Relaxed point defects in VAl2Li2O5 (C2/m)

Each is one defect in a periodic cell, named by the atoms that it adds and removes. Nearby atoms may have rearranged, and its site needn't be the most stable one. Unless it was free, the lattice is the bulk crystal's, which may come from another functional.

One V vacancy (Al24Li24O60V11, net moment 1 μB), relaxed in r2SCAN+U:
119
Lattice="-7.4462 -7.1504 0.1161 -7.4462 7.1504 0.1161 -21.2459 0 -9.2297" pbc="T T T"
V -23.707 0 -9.16
Al -28.705 -5.714 -9.061
Al -26.217 -4.282 -9.141
Al -28.692 -2.897 -9.11
Al -26.214 -1.48 -9.142
V -28.688 -0.001 -9.107
Al -26.214 1.48 -9.145
Al -26.217 4.281 -9.142
Al -28.705 5.712 -9.06
O -25.354 -2.858 -8.169
O -22.904 -1.538 -8.217
O -20.524 0 -8.219
O -22.904 1.535 -8.216
O -25.354 2.857 -8.171
O -25.289 -5.588 -8.133
O -27.853 -4.307 -8.104
O -30.31 -2.86 -8.085
O -27.782 -1.565 -8.053
O -25.466 0 -8.097
O -27.784 1.564 -8.058
O -30.311 2.858 -8.088
O -27.854 4.305 -8.106
O -25.288 5.586 -8.132
O -30.471 -0.001 -8.021
V -17.195 -0.001 -6.917
Li -22.161 -5.628 -6.824
Li -24.66 -4.222 -6.785
Li -22.132 -2.827 -6.824
Li -24.412 -1.434 -6.83
Li -19.94 -1.344 -6.812
V -27.095 0.005 -6.751
Li -19.94 1.335 -6.816
Li -24.429 1.428 -6.826
Li -22.131 2.823 -6.829
Li -24.66 4.222 -6.789
Li -22.156 5.63 -6.824
Li -27.101 -2.966 -6.749
Li -27.101 2.96 -6.747
O -16.489 -1.574 -5.59
O -18.784 0.001 -5.557
O -13.787 -0.004 -5.615
O -16.49 1.569 -5.591
O -18.96 -5.626 -5.519
O -21.407 -4.312 -5.453
O -18.916 -2.877 -5.492
O -21.41 -1.594 -5.463
O -21.405 1.594 -5.467
O -18.913 2.886 -5.489
O -21.4 4.313 -5.451
O -18.937 5.654 -5.497
O -23.881 -2.843 -5.426
O -23.847 -0.006 -5.414
O -23.883 2.834 -5.423
Al -13.118 -1.477 -4.562
V -10.612 0.001 -4.595
Al -13.114 1.48 -4.57
Al -18.067 -4.269 -4.509
Al -20.554 -2.886 -4.452
Al -15.586 -2.895 -4.541
Al -22.99 -1.451 -4.484
Al -18.075 -1.48 -4.515
V -20.55 0 -4.45
V -15.593 -0.001 -4.546
Al -22.982 1.444 -4.495
Al -18.074 1.48 -4.516
Al -20.549 2.887 -4.453
Al -15.584 2.89 -4.541
Al -18.052 4.268 -4.494
O -12.243 -2.84 -3.574
O -12.246 2.846 -3.574
O -17.213 -5.64 -3.47
O -14.753 -4.293 -3.523
O -17.207 -2.868 -3.502
O -14.688 -1.556 -3.48
O -17.376 -0.002 -3.453
O -12.354 0.007 -3.518
O -14.687 1.554 -3.483
O -17.204 2.859 -3.5
O -14.746 4.287 -3.52
O -17.179 5.613 -3.458
O -19.639 -1.575 -3.401
O -22.333 0.004 -3.378
O -19.639 1.576 -3.403
Li -8.995 -2.93 -2.27
Li -9.001 2.928 -2.27
Li -14.013 -5.642 -2.179
Li -11.518 -4.211 -2.22
Li -16.452 -1.504 -2.153
Li -11.524 -1.52 -2.182
V -13.995 0 -2.157
V -9.014 -0.007 -2.25
Li -16.45 1.503 -2.154
Li -11.542 1.524 -2.176
Li -11.516 4.21 -2.223
Li -14.006 5.638 -2.176
Li -14.03 -2.925 -2.144
V -18.984 0 -2.122
Li -14.029 2.925 -2.148
O -5.656 -0.001 -0.963
O -10.813 -5.653 -0.882
O -8.295 -4.3 -0.891
O -10.782 -2.868 -0.862
O -5.818 -2.853 -0.914
O -13.315 -1.568 -0.858
O -8.335 -1.565 -0.934
O -10.61 -0.003 -0.92
O -13.314 1.568 -0.859
O -8.338 1.562 -0.939
O -10.782 2.866 -0.863
O -5.818 2.852 -0.918
O -8.296 4.298 -0.894
O -10.813 5.651 -0.881
O -15.637 -0.001 -0.83
Al -9.925 -4.255 0.137
Al -9.922 -1.474 0.149
Al -9.922 1.471 0.148
Al -7.447 2.895 0.117
Al -9.925 4.253 0.136
V -12.404 -0.001 0.175
